Relaxed structures from a DFT study of S on As's site at the Ga core of the Lomer edge dislocation in GaAs (F-43m)

They can include metastable forms and reference structures, such as a clean host or a free molecule. Learned potentials proposed many of the starting structures, and made any amorphous part.

The defect in the dipole's cell (As279Ga280S, charge +1), relaxed in r2SCAN:
560
Lattice="19.9079 -20.1493 -2.0116 19.9108 20.1493 1.9971 0 0 16.0337" pbc="T T T"
Ga 19.949 -18.002 -0.008
As 22.044 -16.564 -0.009
As 18.073 -16.511 -0.008
Ga 20.441 -12.25 -0.008
Ga 24.434 -12.284 -0.009
Ga 16.545 -12.141 -0.006
Ga 12.633 -11.982 -0.005
As 26.512 -10.883 -0.01
As 18.532 -10.754 -0.007
As 22.455 -10.814 -0.009
As 10.615 -10.679 -0.005
As 14.636 -10.677 -0.005
Ga 8.63 -6.699 -0.005
Ga 12.591 -6.664 0.005
Ga 16.5 -6.567 -0.006
Ga 20.369 -6.478 -0.008
Ga 24.379 -6.47 -0.01
Ga 28.469 -6.378 -0.011
Ga 32.583 -6.378 -0.012
As 10.591 -5.353 -0.011
As 6.751 -5.215 -0.006
As 14.502 -5.225 -0.009
As 18.354 -5.038 -0.008
As 22.318 -5.028 -0.009
As 26.357 -4.976 -0.011
As 34.696 -4.976 -0.012
As 30.526 -4.855 -0.012
Ga 11.858 -1.258 0
Ga 9.421 -1.223 -0.024
Ga 5.544 -0.82 -0.013
Ga 15.678 -0.821 -0.009
Ga 1.54 -0.742 -0.003
Ga 19.691 -0.744 -0.008
Ga 23.728 -0.7 -0.009
Ga 37.324 -0.699 -0.014
Ga 27.82 -0.622 -0.011
Ga 33.233 -0.622 -0.013
As 19.555 -19.404 1.996
Ga 18.291 -15.095 1.997
Ga 22.259 -15.141 1.996
As 20.329 -13.673 1.996
As 24.349 -13.74 1.995
As 16.476 -13.518 1.998
Ga 18.532 -9.362 1.998
Ga 22.457 -9.369 1.995
Ga 26.501 -9.393 1.994
Ga 30.525 -9.4 1.993
Ga 10.617 -9.342 2
Ga 14.627 -9.332 1.998
As 8.605 -8.03 2.001
As 12.619 -8.016 1.999
As 16.578 -7.933 1.998
As 20.471 -7.901 1.996
As 24.464 -7.93 1.994
As 28.512 -7.875 1.993
Ga 10.626 -4.048 2.001
Ga 6.864 -3.867 2
Ga 14.395 -3.879 1.999
Ga 18.156 -3.627 1.997
Ga 22.129 -3.598 1.996
Ga 26.221 -3.521 1.994
Ga 34.836 -3.521 1.992
Ga 30.528 -3.363 1.993
S 8.819 -2.559 1.999
As 12.429 -2.527 1.999
As 5.166 -2.202 2.003
As 16.099 -2.211 1.998
As 20.043 -2.149 1.997
As 24.056 -2.119 1.995
As 37.004 -2.118 1.99
As 28.224 -2.025 1.994
As 32.832 -2.025 1.992
Ga 8.191 1.928 2.002
Ga 13.041 1.917 1.999
Ga 4.054 2.102 2.003
Ga 17.178 2.1 1.997
Ga 21.191 2.145 1.996
Ga 25.129 2.203 1.996
Ga 35.924 2.205 1.99
Ga 28.793 2.68 1.993
Ga 32.259 2.68 1.992
As 10.614 3.113 2
As 6.242 3.469 2.001
As 14.988 3.467 1.999
As 19.096 3.585 1.997
As 23.067 3.635 1.996
As 26.77 3.93 1.994
As 34.282 3.932 1.992
As 30.526 4.276 1.992
Ga 8.601 7.723 2.001
Ga 12.632 7.721 2
Ga 16.709 7.865 1.998
Ga 20.702 7.9 1.997
Ga 24.595 8.003 1.995
Ga 28.511 8.165 1.994
As 10.617 9.245 2
As 14.63 9.265 1.999
As 18.688 9.335 1.998
As 22.612 9.396 1.996
As 26.503 9.465 1.993
Ga 24.649 13.594 2.006
Ga 16.766 13.68 1.999
Ga 20.774 13.671 1.998
As 18.827 15.122 1.998
As 22.791 15.114 1.996
Ga 19.95 -18.003 4.001
As 22.046 -16.566 3.999
As 18.074 -16.512 4
Ga 20.441 -12.25 4.001
Ga 24.434 -12.285 3.999
Ga 16.545 -12.141 4.002
Ga 12.633 -11.982 4.003
As 26.512 -10.884 3.998
As 18.532 -10.755 4.002
As 22.455 -10.815 3.999
As 10.615 -10.679 4.005
As 14.636 -10.677 4.002
Ga 8.628 -6.699 4.008
Ga 12.591 -6.665 3.994
Ga 16.5 -6.567 4.003
Ga 20.369 -6.478 4
Ga 24.378 -6.47 3.999
Ga 28.469 -6.378 3.998
Ga 32.583 -6.378 3.996
As 10.59 -5.354 4.013
As 6.75 -5.214 4.007
As 14.502 -5.225 4.007
As 18.354 -5.038 4.001
As 22.318 -5.029 4
As 26.357 -4.976 3.998
As 34.696 -4.976 3.996
As 30.526 -4.856 3.997
Ga 11.857 -1.259 3.998
Ga 9.42 -1.222 4.023
Ga 5.544 -0.82 4.02
Ga 15.677 -0.821 4.004
Ga 1.539 -0.743 4.009
Ga 19.691 -0.743 4.001
Ga 23.728 -0.7 4
Ga 37.324 -0.699 3.995
Ga 27.82 -0.623 3.998
Ga 33.233 -0.622 3.996
As 7.742 0.512 3.982
As 13.471 0.532 4.001
As 3.675 0.697 4.006
As 17.551 0.696 4
As 21.584 0.744 4
As 25.623 0.816 4
As 35.43 0.817 3.994
As 29.283 1.342 3.997
As 31.77 1.343 3.996
Ga 10.615 4.641 4.006
Ga 6.407 4.913 4.006
Ga 14.828 4.911 4.003
Ga 18.884 5.008 4.001
Ga 22.85 5.051 4
Ga 26.679 5.302 3.998
Ga 34.374 5.304 3.996
Ga 30.527 5.575 3.997
As 8.582 6.217 4.005
As 12.65 6.215 4.004
As 16.793 6.411 4.002
As 20.814 6.476 4.001
As 24.665 6.627 3.999
As 28.516 6.833 3.998
As 32.536 6.835 3.996
Ga 14.641 10.755 4.003
Ga 18.686 10.78 4.002
Ga 22.61 10.788 4
Ga 26.511 10.805 3.999
As 16.679 12.219 4.003
As 20.671 12.249 4.001
As 24.568 12.216 3.999
As 12.631 12.274 4.004
Ga 23.007 16.518 4.001
Ga 19.025 16.552 4.002
As 21.12 18.001 4.001
As 19.552 -19.403 6.006
Ga 18.292 -15.095 6.005
Ga 22.259 -15.142 6.004
As 20.329 -13.674 6.004
As 24.352 -13.745 6
As 16.476 -13.518 6.006
Ga 18.531 -9.362 6.006
Ga 22.457 -9.37 6.004
Ga 26.501 -9.394 6.003
Ga 10.618 -9.337 6.008
Ga 14.622 -9.327 6.002
As 8.606 -8.025 6.015
As 12.616 -8.006 6.001
As 16.577 -7.933 6.007
As 20.472 -7.902 6.005
As 24.465 -7.93 6.003
As 28.512 -7.876 6.002
Ga 10.611 -4.028 6.025
Ga 6.833 -3.859 6.019
Ga 14.391 -3.86 6.008
Ga 18.163 -3.627 6.006
Ga 22.132 -3.598 6.004
Ga 26.222 -3.521 6.002
Ga 34.829 -3.521 6.001
Ga 30.526 -3.362 6.001
As 8.784 -2.515 6.003
As 12.434 -2.515 6.014
As 5.111 -2.213 6.017
As 16.112 -2.211 6.007
As 20.049 -2.148 6.005
As 24.059 -2.118 6.004
As 36.99 -2.117 5.999
As 28.224 -2.025 6.002
As 32.827 -2.024 6
Ga 8.198 1.898 6.008
Ga 13.044 1.914 6.01
Ga 4.057 2.099 6.013
Ga 17.179 2.099 6.006
Ga 21.191 2.145 6.004
Ga 25.129 2.203 6.004
Ga 35.924 2.205 5.998
Ga 28.793 2.68 6.002
Ga 32.26 2.68 6.001
As 10.616 3.107 6.007
As 6.252 3.455 6.001
As 14.989 3.466 6.005
As 19.097 3.584 6.005
As 23.068 3.635 6.005
As 26.77 3.93 6.003
As 34.282 3.931 6
As 30.526 4.276 6.001
Ga 8.602 7.722 6.01
Ga 12.632 7.72 6.009
Ga 16.709 7.865 6.006
Ga 20.702 7.899 6.005
Ga 24.595 8.003 6.003
Ga 28.511 8.165 6.002
As 10.617 9.244 6.009
As 14.63 9.265 6.007
As 18.688 9.335 6.006
As 22.612 9.396 6.004
As 26.503 9.465 6.004
Ga 24.649 13.594 5.993
Ga 16.766 13.679 6.007
Ga 20.774 13.671 6.004
As 18.827 15.122 6.006
As 22.791 15.114 6.006
Ga 19.948 -18.002 8.01
As 22.043 -16.565 8.008
As 18.072 -16.51 8.01
Ga 20.441 -12.251 8.009
Ga 24.437 -12.291 8.007
Ga 16.543 -12.139 8.009
Ga 12.632 -11.98 8.012
As 26.512 -10.886 8.006
As 18.532 -10.754 8.01
As 22.457 -10.818 8.007
As 10.616 -10.675 8.013
As 14.635 -10.673 8.008
Ga 8.63 -6.678 8.016
Ga 12.601 -6.674 8.012
Ga 16.5 -6.563 8.01
Ga 20.371 -6.478 8.008
Ga 24.379 -6.47 8.007
Ga 28.469 -6.378 8.006
Ga 32.581 -6.379 8.005
As 10.613 -5.367 8.018
As 6.727 -5.224 8.016
As 14.503 -5.221 8.012
As 18.357 -5.038 8.01
As 22.319 -5.029 8.008
As 26.357 -4.976 8.006
As 34.693 -4.976 8.004
As 30.525 -4.855 8.005
Ga 9.402 -1.225 8.014
Ga 11.836 -1.228 8.018
Ga 5.548 -0.818 8.02
Ga 15.683 -0.82 8.012
Ga 1.536 -0.741 8.017
Ga 19.695 -0.743 8.01
Ga 23.729 -0.7 8.008
Ga 37.321 -0.699 8.003
Ga 27.82 -0.622 8.007
Ga 33.231 -0.622 8.005
As 7.746 0.53 8.016
As 13.484 0.533 8.012
As 3.674 0.697 8.017
As 17.557 0.697 8.01
As 21.587 0.745 8.009
As 25.624 0.816 8.009
As 35.428 0.818 8.003
As 29.283 1.343 8.006
As 31.769 1.344 8.005
Ga 10.615 4.637 8.014
Ga 6.411 4.904 8.01
Ga 14.829 4.91 8.011
Ga 18.884 5.009 8.01
Ga 22.85 5.051 8.009
Ga 26.68 5.303 8.007
Ga 34.373 5.304 8.004
Ga 30.527 5.575 8.006
As 8.583 6.213 8.012
As 12.651 6.213 8.011
As 16.794 6.411 8.01
As 20.814 6.477 8.009
As 24.665 6.628 8.008
As 28.516 6.834 8.007
As 32.536 6.835 8.005
Ga 10.617 10.748 8.013
Ga 14.641 10.755 8.012
Ga 18.687 10.781 8.01
Ga 22.616 10.794 8.004
Ga 26.512 10.811 8.007
As 16.679 12.219 8.011
As 20.673 12.25 8.009
As 24.572 12.226 8.001
As 12.631 12.274 8.012
Ga 22.973 16.523 8.013
Ga 19.008 16.552 8.011
As 21.089 18.003 8.01
As 19.552 -19.403 10.014
Ga 18.29 -15.093 10.014
Ga 22.259 -15.142 10.013
As 20.329 -13.673 10.013
As 24.352 -13.745 10.015
As 16.474 -13.515 10.015
Ga 18.531 -9.36 10.014
Ga 22.457 -9.37 10.011
Ga 26.501 -9.394 10.01
Ga 30.525 -9.401 10.009
Ga 10.616 -9.333 10.017
Ga 14.628 -9.332 10.015
As 8.604 -8.02 10.018
As 12.624 -8.015 10.016
As 16.578 -7.931 10.015
As 20.473 -7.902 10.012
As 24.465 -7.931 10.011
As 28.512 -7.876 10.01
Ga 10.615 -4.026 10.017
Ga 6.843 -3.858 10.018
Ga 14.391 -3.859 10.016
Ga 18.165 -3.626 10.013
Ga 22.133 -3.598 10.012
Ga 26.222 -3.521 10.01
Ga 34.828 -3.521 10.009
Ga 30.525 -3.362 10.01
As 8.792 -2.51 10.017
As 12.44 -2.512 10.017
As 5.117 -2.214 10.02
As 16.114 -2.213 10.014
As 20.051 -2.148 10.013
As 24.06 -2.119 10.012
As 36.99 -2.118 10.007
As 28.224 -2.025 10.011
As 32.826 -2.024 10.009
Ga 8.189 1.918 10.018
Ga 13.051 1.915 10.015
Ga 4.053 2.101 10.02
Ga 17.182 2.1 10.014
Ga 21.193 2.145 10.013
Ga 25.13 2.204 10.013
Ga 35.923 2.206 10.007
Ga 28.793 2.681 10.011
Ga 32.259 2.681 10.009
As 10.617 3.108 10.017
As 6.243 3.466 10.018
As 14.993 3.468 10.015
As 19.099 3.586 10.014
As 23.069 3.636 10.013
As 26.77 3.931 10.011
As 34.282 3.932 10.009
As 30.526 4.277 10.01
Ga 8.601 7.719 10.018
Ga 12.632 7.719 10.016
Ga 16.709 7.865 10.015
Ga 20.704 7.902 10.012
Ga 24.595 8.005 10.011
Ga 28.511 8.169 10.01
As 10.617 9.243 10.017
As 14.63 9.264 10.016
As 18.688 9.336 10.014
As 22.613 9.4 10.009
As 26.502 9.469 10.012
Ga 24.642 13.587 10.012
Ga 16.762 13.679 10.016
Ga 20.77 13.672 10.014
As 18.822 15.121 10.015
As 22.784 15.111 10.015
Ga 19.95 -18.003 12.018
As 22.046 -16.566 12.017
As 18.073 -16.511 12.018
Ga 24.434 -12.285 12.016
Ga 20.44 -12.25 12.017
Ga 16.543 -12.138 12.021
Ga 12.632 -11.98 12.02
As 26.512 -10.884 12.015
As 18.531 -10.754 12.018
As 22.455 -10.815 12.016
As 10.616 -10.675 12.021
As 14.635 -10.673 12.023
Ga 8.63 -6.678 12.02
Ga 12.6 -6.674 12.02
Ga 16.5 -6.563 12.019
Ga 20.371 -6.478 12.017
Ga 24.379 -6.47 12.015
Ga 28.469 -6.378 12.014
Ga 32.581 -6.378 12.013
As 10.613 -5.366 12.016
As 6.728 -5.224 12.019
As 14.503 -5.221 12.02
As 18.357 -5.038 12.017
As 22.319 -5.029 12.016
As 26.357 -4.976 12.015
As 34.693 -4.976 12.013
As 30.525 -4.855 12.014
Ga 9.402 -1.224 12.019
Ga 11.836 -1.228 12.015
Ga 5.548 -0.818 12.019
Ga 15.683 -0.82 12.017
Ga 1.536 -0.741 12.023
Ga 19.695 -0.743 12.017
Ga 23.73 -0.7 12.016
Ga 37.321 -0.699 12.011
Ga 27.82 -0.622 12.015
Ga 33.231 -0.622 12.013
As 7.746 0.53 12.021
As 13.485 0.533 12.019
As 3.674 0.697 12.024
As 17.557 0.697 12.018
As 21.587 0.745 12.017
As 25.624 0.816 12.017
As 35.428 0.818 12.011
As 29.283 1.343 12.014
As 31.769 1.343 12.013
Ga 10.616 4.637 12.02
Ga 6.41 4.904 12.027
Ga 14.83 4.911 12.02
Ga 18.886 5.01 12.018
Ga 22.85 5.052 12.017
Ga 26.68 5.304 12.015
Ga 34.373 5.305 12.013
Ga 30.527 5.577 12.014
As 8.583 6.213 12.023
As 12.651 6.213 12.021
As 16.794 6.411 12.02
As 20.815 6.48 12.018
As 24.665 6.63 12.016
As 28.517 6.837 12.015
As 32.537 6.837 12.013
Ga 14.64 10.755 12.02
Ga 18.685 10.781 12.019
Ga 22.611 10.79 12.016
Ga 26.512 10.813 12.016
As 16.677 12.219 12.02
As 20.669 12.248 12.018
As 24.564 12.218 12.016
As 12.63 12.274 12.021
Ga 22.976 16.525 12.017
Ga 19.008 16.553 12.019
As 21.09 18.002 12.018
As 19.555 -19.404 14.022
Ga 18.291 -15.095 14.022
Ga 22.259 -15.14 14.021
As 20.329 -13.673 14.021
As 24.349 -13.739 14.02
As 16.475 -13.518 14.024
Ga 18.531 -9.361 14.023
Ga 22.456 -9.368 14.02
Ga 26.501 -9.393 14.019
Ga 30.525 -9.4 14.018
Ga 10.618 -9.336 14.026
Ga 14.622 -9.326 14.028
As 8.606 -8.025 14.021
As 12.616 -8.006 14.031
As 16.577 -7.932 14.023
As 20.471 -7.901 14.021
As 24.464 -7.93 14.019
As 28.512 -7.875 14.019
Ga 10.611 -4.028 14.01
Ga 6.833 -3.859 14.016
Ga 14.391 -3.86 14.023
Ga 18.163 -3.627 14.021
Ga 22.132 -3.598 14.02
Ga 26.222 -3.521 14.019
Ga 34.829 -3.521 14.017
Ga 30.525 -3.362 14.018
As 8.785 -2.515 14.03
As 12.435 -2.515 14.019
As 5.112 -2.213 14.023
As 16.112 -2.212 14.022
As 20.049 -2.148 14.022
As 24.059 -2.119 14.02
As 36.991 -2.117 14.016
As 28.224 -2.025 14.019
As 32.827 -2.024 14.017
Ga 8.198 1.897 14.029
Ga 13.044 1.914 14.02
Ga 4.056 2.099 14.028
Ga 17.179 2.1 14.021
Ga 21.191 2.145 14.021
Ga 25.129 2.204 14.021
Ga 35.924 2.205 14.015
Ga 28.793 2.68 14.018
Ga 32.26 2.68 14.017
As 10.616 3.107 14.027
As 6.252 3.455 14.036
As 14.989 3.466 14.025
As 19.097 3.585 14.022
As 23.068 3.636 14.021
As 26.77 3.931 14.019
As 34.282 3.932 14.017
As 30.526 4.277 14.018
Ga 8.601 7.722 14.025
Ga 12.633 7.72 14.024
Ga 16.709 7.866 14.024
Ga 20.704 7.902 14.024
Ga 24.595 8.005 14.02
Ga 28.511 8.169 14.02
As 10.617 9.244 14.025
As 14.63 9.265 14.024
As 18.689 9.336 14.024
As 22.613 9.4 14.024
As 26.502 9.469 14.02
Ga 24.641 13.586 14.02
Ga 16.762 13.679 14.024
Ga 20.77 13.672 14.022
As 18.822 15.121 14.022
As 22.784 15.111 14.02
As 13.472 0.533 16.029
As 3.675 0.697 16.034
As 17.551 0.697 16.026
As 21.584 0.744 16.025
As 25.622 0.816 16.025
As 35.43 0.817 16.02
As 29.283 1.342 16.022
As 31.77 1.343 16.021
Ga 10.615 4.641 16.027
Ga 6.407 4.913 16.03
Ga 14.828 4.912 16.028
Ga 18.884 5.009 16.026
Ga 22.85 5.051 16.026
Ga 26.679 5.303 16.023
Ga 34.373 5.304 16.021
Ga 30.527 5.575 16.022
As 8.582 6.217 16.03
As 12.65 6.215 16.029
As 16.794 6.411 16.028
As 20.814 6.477 16.026
As 24.665 6.628 16.024
As 28.516 6.834 16.022
As 32.536 6.836 16.021
Ga 14.642 10.756 16.029
Ga 18.688 10.781 16.028
Ga 22.616 10.795 16.029
Ga 26.512 10.811 16.024
As 16.679 12.22 16.028
As 24.572 12.226 16.031
As 12.631 12.274 16.029
As 20.673 12.25 16.027
Ga 22.973 16.523 16.022
Ga 19.008 16.552 16.026
As 21.09 18.002 16.025
As 7.744 0.511 16.055
